Relaxed structures from a DFT study of CHNC adsorbed on Ir(111)

They can include metastable forms and reference structures, such as a clean host or a free molecule. Learned potentials proposed many of the starting structures, and made any amorphous part.

A slab (C2HIr96N), relaxed in rev-vdW-DF2 with the first 64 atoms held:
100
Lattice="10.9144 0 0 -5.4572 9.4522 0 0 0 27.5" pbc="T T F"
Ir 1.364 0.788 6
Ir 4.093 0.788 6
Ir 6.822 0.788 6
Ir 9.55 0.788 6
Ir 0 3.151 6
Ir 2.729 3.151 6
Ir 5.457 3.151 6
Ir 8.186 3.151 6
Ir -1.364 5.514 6
Ir 1.364 5.514 6
Ir 4.093 5.514 6
Ir 6.822 5.514 6
Ir -2.729 7.877 6
Ir 0 7.877 6
Ir 2.729 7.877 6
Ir 5.457 7.877 6
Ir 0 0 8.228
Ir 2.729 0 8.228
Ir 5.457 0 8.228
Ir 8.186 0 8.228
Ir -1.364 2.363 8.228
Ir 1.364 2.363 8.228
Ir 4.093 2.363 8.228
Ir 6.822 2.363 8.228
Ir -2.729 4.726 8.228
Ir 0 4.726 8.228
Ir 2.729 4.726 8.228
Ir 5.457 4.726 8.228
Ir -4.093 7.089 8.228
Ir -1.364 7.089 8.228
Ir 1.364 7.089 8.228
Ir 4.093 7.089 8.228
Ir 0 1.575 10.456
Ir 2.729 1.575 10.456
Ir 5.457 1.575 10.456
Ir 8.186 1.575 10.456
Ir -1.364 3.938 10.456
Ir 1.364 3.938 10.456
Ir 4.093 3.938 10.456
Ir 6.822 3.938 10.456
Ir -2.729 6.301 10.456
Ir 0 6.301 10.456
Ir 2.729 6.301 10.456
Ir 5.457 6.301 10.456
Ir -4.093 8.665 10.456
Ir -1.364 8.665 10.456
Ir 1.364 8.665 10.456
Ir 4.093 8.665 10.456
Ir 1.364 0.788 12.684
Ir 4.093 0.788 12.684
Ir 6.822 0.788 12.684
Ir 9.55 0.788 12.684
Ir 0 3.151 12.684
Ir 2.729 3.151 12.684
Ir 5.457 3.151 12.684
Ir 8.186 3.151 12.684
Ir -1.364 5.514 12.684
Ir 1.364 5.514 12.684
Ir 4.093 5.514 12.684
Ir 6.822 5.514 12.684
Ir -2.729 7.877 12.684
Ir 0 7.877 12.684
Ir 2.729 7.877 12.684
Ir 5.457 7.877 12.684
Ir 0.002 0.016 14.9
Ir 2.729 0.017 14.903
Ir -1.36 2.362 14.905
Ir 1.369 2.386 14.915
Ir 4.094 2.362 14.906
Ir 6.824 2.352 14.898
Ir -2.722 4.726 14.899
Ir 0.019 4.725 14.903
Ir 2.722 4.721 14.899
Ir 5.461 4.724 14.9
Ir -4.091 7.1 14.893
Ir -1.368 7.105 14.875
Ir 1.367 7.085 14.877
Ir 4.1 7.101 14.879
Ir 0.011 9.438 14.911
Ir 2.722 9.433 14.919
Ir 5.487 1.546 17.091
Ir 8.182 1.548 17.088
Ir 0.012 1.596 17.089
Ir 2.734 1.594 17.093
Ir -1.378 3.919 17.086
Ir 4.138 3.913 17.085
Ir 6.837 3.926 17.078
Ir -2.733 6.298 17.075
Ir -0.089 6.277 17.067
Ir 2.843 6.262 17.066
Ir 5.487 6.301 17.077
Ir -4.082 8.664 17.081
Ir -1.401 8.692 17.077
Ir 4.149 8.685 17.084
Ir 1.377 8.638 17.255
Ir 1.38 3.945 17.378
C 1.38 6.883 18.33
C 1.388 4.784 19.205
N 1.396 6.089 19.447
H 1.389 4.13 20.09

A slab (C2HIr96N), relaxed in rev-vdW-DF2 with the first 64 atoms held:
100
Lattice="10.9144 0 0 -5.4572 9.4522 0 0 0 27.5" pbc="T T F"
Ir 1.364 0.788 6
Ir 4.093 0.788 6
Ir 6.822 0.788 6
Ir 9.55 0.788 6
Ir 0 3.151 6
Ir 2.729 3.151 6
Ir 5.457 3.151 6
Ir 8.186 3.151 6
Ir -1.364 5.514 6
Ir 1.364 5.514 6
Ir 4.093 5.514 6
Ir 6.822 5.514 6
Ir -2.729 7.877 6
Ir 0 7.877 6
Ir 2.729 7.877 6
Ir 5.457 7.877 6
Ir 0 0 8.228
Ir 2.729 0 8.228
Ir 5.457 0 8.228
Ir 8.186 0 8.228
Ir -1.364 2.363 8.228
Ir 1.364 2.363 8.228
Ir 4.093 2.363 8.228
Ir 6.822 2.363 8.228
Ir -2.729 4.726 8.228
Ir 0 4.726 8.228
Ir 2.729 4.726 8.228
Ir 5.457 4.726 8.228
Ir -4.093 7.089 8.228
Ir -1.364 7.089 8.228
Ir 1.364 7.089 8.228
Ir 4.093 7.089 8.228
Ir 0 1.575 10.456
Ir 2.729 1.575 10.456
Ir 5.457 1.575 10.456
Ir 8.186 1.575 10.456
Ir -1.364 3.938 10.456
Ir 1.364 3.938 10.456
Ir 4.093 3.938 10.456
Ir 6.822 3.938 10.456
Ir -2.729 6.301 10.456
Ir 0 6.301 10.456
Ir 2.729 6.301 10.456
Ir 5.457 6.301 10.456
Ir -4.093 8.665 10.456
Ir -1.364 8.665 10.456
Ir 1.364 8.665 10.456
Ir 4.093 8.665 10.456
Ir 1.364 0.788 12.684
Ir 4.093 0.788 12.684
Ir 6.822 0.788 12.684
Ir 9.55 0.788 12.684
Ir 0 3.151 12.684
Ir 2.729 3.151 12.684
Ir 5.457 3.151 12.684
Ir 8.186 3.151 12.684
Ir -1.364 5.514 12.684
Ir 1.364 5.514 12.684
Ir 4.093 5.514 12.684
Ir 6.822 5.514 12.684
Ir -2.729 7.877 12.684
Ir 0 7.877 12.684
Ir 2.729 7.877 12.684
Ir 5.457 7.877 12.684
Ir 8.189 0 14.887
Ir -1.355 2.368 14.894
Ir 1.38 2.375 14.909
Ir 4.088 2.352 14.876
Ir 6.824 2.362 14.896
Ir -2.726 4.724 14.904
Ir 0.02 4.724 14.908
Ir 2.737 4.726 14.886
Ir 5.452 4.734 14.91
Ir -1.368 7.077 14.901
Ir 1.387 7.077 14.936
Ir 4.1 7.085 14.901
Ir 6.807 7.077 14.91
Ir -2.735 9.446 14.893
Ir -0.005 9.443 14.893
Ir -5.455 9.45 14.904
Ir 2.737 1.512 17.074
Ir 5.473 1.541 17.084
Ir 0.016 1.588 17.081
Ir 8.203 1.58 17.075
Ir 4.208 3.833 17.091
Ir -1.34 3.932 17.088
Ir 6.859 3.913 17.091
Ir -2.752 6.295 17.088
Ir -0.036 6.314 17.081
Ir -1.365 8.65 17.08
Ir -4.092 8.653 17.077
Ir 1.35 8.698 17.076
Ir 4.106 8.724 17.07
Ir 1.354 3.914 17.211
Ir 5.466 6.264 17.242
Ir 2.671 6.408 17.169
C 2.88 4.611 18.323
C 4.234 6.402 18.857
N 3.164 5.601 19.217
H 4.397 7.215 19.577

A slab (C2HIr96N), relaxed in rev-vdW-DF2 with the first 64 atoms held:
100
Lattice="10.9144 0 0 -5.4572 9.4522 0 0 0 27.5" pbc="T T F"
Ir 1.364 0.788 6
Ir 4.093 0.788 6
Ir 6.822 0.788 6
Ir 9.55 0.788 6
Ir 0 3.151 6
Ir 2.729 3.151 6
Ir 5.457 3.151 6
Ir 8.186 3.151 6
Ir -1.364 5.514 6
Ir 1.364 5.514 6
Ir 4.093 5.514 6
Ir 6.822 5.514 6
Ir -2.729 7.877 6
Ir 0 7.877 6
Ir 2.729 7.877 6
Ir 5.457 7.877 6
Ir 0 0 8.228
Ir 2.729 0 8.228
Ir 5.457 0 8.228
Ir 8.186 0 8.228
Ir -1.364 2.363 8.228
Ir 1.364 2.363 8.228
Ir 4.093 2.363 8.228
Ir 6.822 2.363 8.228
Ir -2.729 4.726 8.228
Ir 0 4.726 8.228
Ir 2.729 4.726 8.228
Ir 5.457 4.726 8.228
Ir -4.093 7.089 8.228
Ir -1.364 7.089 8.228
Ir 1.364 7.089 8.228
Ir 4.093 7.089 8.228
Ir 0 1.575 10.456
Ir 2.729 1.575 10.456
Ir 5.457 1.575 10.456
Ir 8.186 1.575 10.456
Ir -1.364 3.938 10.456
Ir 1.364 3.938 10.456
Ir 4.093 3.938 10.456
Ir 6.822 3.938 10.456
Ir -2.729 6.301 10.456
Ir 0 6.301 10.456
Ir 2.729 6.301 10.456
Ir 5.457 6.301 10.456
Ir -4.093 8.665 10.456
Ir -1.364 8.665 10.456
Ir 1.364 8.665 10.456
Ir 4.093 8.665 10.456
Ir 1.364 0.788 12.684
Ir 4.093 0.788 12.684
Ir 6.822 0.788 12.684
Ir 9.55 0.788 12.684
Ir 0 3.151 12.684
Ir 2.729 3.151 12.684
Ir 5.457 3.151 12.684
Ir 8.186 3.151 12.684
Ir -1.364 5.514 12.684
Ir 1.364 5.514 12.684
Ir 4.093 5.514 12.684
Ir 6.822 5.514 12.684
Ir -2.729 7.877 12.684
Ir 0 7.877 12.684
Ir 2.729 7.877 12.684
Ir 5.457 7.877 12.684
Ir -1.362 2.369 14.9
Ir 1.368 2.358 14.906
Ir 4.098 2.353 14.892
Ir 6.822 2.358 14.902
Ir -2.713 4.732 14.904
Ir 0 4.732 14.899
Ir 2.731 4.724 14.893
Ir 5.467 4.725 14.893
Ir -4.074 7.095 14.902
Ir -1.361 7.102 14.908
Ir 1.351 7.088 14.9
Ir 4.094 7.085 14.903
Ir -5.45 9.445 14.899
Ir -2.718 9.443 14.904
Ir -0.006 9.438 14.909
Ir 2.724 9.443 14.897
Ir 0.01 1.558 17.081
Ir 2.738 1.584 17.074
Ir 5.476 1.582 17.074
Ir 8.197 1.558 17.079
Ir -1.349 3.88 17.077
Ir 1.389 3.921 17.087
Ir 4.108 3.935 17.074
Ir 6.827 3.926 17.085
Ir 2.742 6.29 17.083
Ir 5.47 6.287 17.079
Ir -4.111 8.665 17.08
Ir 1.401 8.662 17.08
Ir 4.101 8.656 17.079
Ir 0.071 6.249 17.176
Ir -2.768 6.259 17.171
Ir -1.359 8.753 17.297
C -1.342 6.726 18.454
C -1.355 8.616 19.301
N -1.349 7.36 19.666
H -1.36 9.425 20.041

A slab (C2HIr96N), relaxed in rev-vdW-DF2 with the first 64 atoms held:
100
Lattice="10.9144 0 0 -5.4572 9.4522 0 0 0 27.5" pbc="T T F"
Ir 1.364 0.788 6
Ir 4.093 0.788 6
Ir 6.822 0.788 6
Ir 9.55 0.788 6
Ir 0 3.151 6
Ir 2.729 3.151 6
Ir 5.457 3.151 6
Ir 8.186 3.151 6
Ir -1.364 5.514 6
Ir 1.364 5.514 6
Ir 4.093 5.514 6
Ir 6.822 5.514 6
Ir -2.729 7.877 6
Ir 0 7.877 6
Ir 2.729 7.877 6
Ir 5.457 7.877 6
Ir 0 0 8.228
Ir 2.729 0 8.228
Ir 5.457 0 8.228
Ir 8.186 0 8.228
Ir -1.364 2.363 8.228
Ir 1.364 2.363 8.228
Ir 4.093 2.363 8.228
Ir 6.822 2.363 8.228
Ir -2.729 4.726 8.228
Ir 0 4.726 8.228
Ir 2.729 4.726 8.228
Ir 5.457 4.726 8.228
Ir -4.093 7.089 8.228
Ir -1.364 7.089 8.228
Ir 1.364 7.089 8.228
Ir 4.093 7.089 8.228
Ir 0 1.575 10.456
Ir 2.729 1.575 10.456
Ir 5.457 1.575 10.456
Ir 8.186 1.575 10.456
Ir -1.364 3.938 10.456
Ir 1.364 3.938 10.456
Ir 4.093 3.938 10.456
Ir 6.822 3.938 10.456
Ir -2.729 6.301 10.456
Ir 0 6.301 10.456
Ir 2.729 6.301 10.456
Ir 5.457 6.301 10.456
Ir -4.093 8.665 10.456
Ir -1.364 8.665 10.456
Ir 1.364 8.665 10.456
Ir 4.093 8.665 10.456
Ir 1.364 0.788 12.684
Ir 4.093 0.788 12.684
Ir 6.822 0.788 12.684
Ir 9.55 0.788 12.684
Ir 0 3.151 12.684
Ir 2.729 3.151 12.684
Ir 5.457 3.151 12.684
Ir 8.186 3.151 12.684
Ir -1.364 5.514 12.684
Ir 1.364 5.514 12.684
Ir 4.093 5.514 12.684
Ir 6.822 5.514 12.684
Ir -2.729 7.877 12.684
Ir 0 7.877 12.684
Ir 2.729 7.877 12.684
Ir 5.457 7.877 12.684
Ir -1.359 2.357 14.897
Ir 1.365 2.365 14.908
Ir 4.08 2.369 14.896
Ir 6.815 2.36 14.889
Ir -2.724 4.725 14.895
Ir 0.013 4.735 14.897
Ir 2.736 4.742 14.912
Ir 5.454 4.714 14.874
Ir -4.088 7.09 14.897
Ir -1.358 7.093 14.904
Ir 1.391 7.086 14.908
Ir 4.108 7.08 14.908
Ir -2.746 9.444 14.903
Ir 2.748 9.443 14.924
Ir 5.459 9.442 14.915
Ir -0.003 9.45 14.897
Ir 0.006 1.617 17.086
Ir 2.718 1.567 17.079
Ir 5.441 1.591 17.074
Ir 8.163 1.624 17.076
Ir -1.341 3.935 17.077
Ir 4.105 3.945 17.075
Ir 6.829 3.926 17.077
Ir 1.387 3.964 17.084
Ir 5.563 6.221 17.108
Ir -2.65 6.268 17.081
Ir 0.019 6.3 17.088
Ir -1.384 8.672 17.082
Ir 1.293 8.703 17.066
Ir 2.773 6.306 17.237
Ir -4.054 8.662 17.232
Ir 3.974 8.771 17.191
C 5.482 7.736 18.376
C 3.236 7.47 18.854
N 4.472 7.998 19.231
H 2.448 7.717 19.578
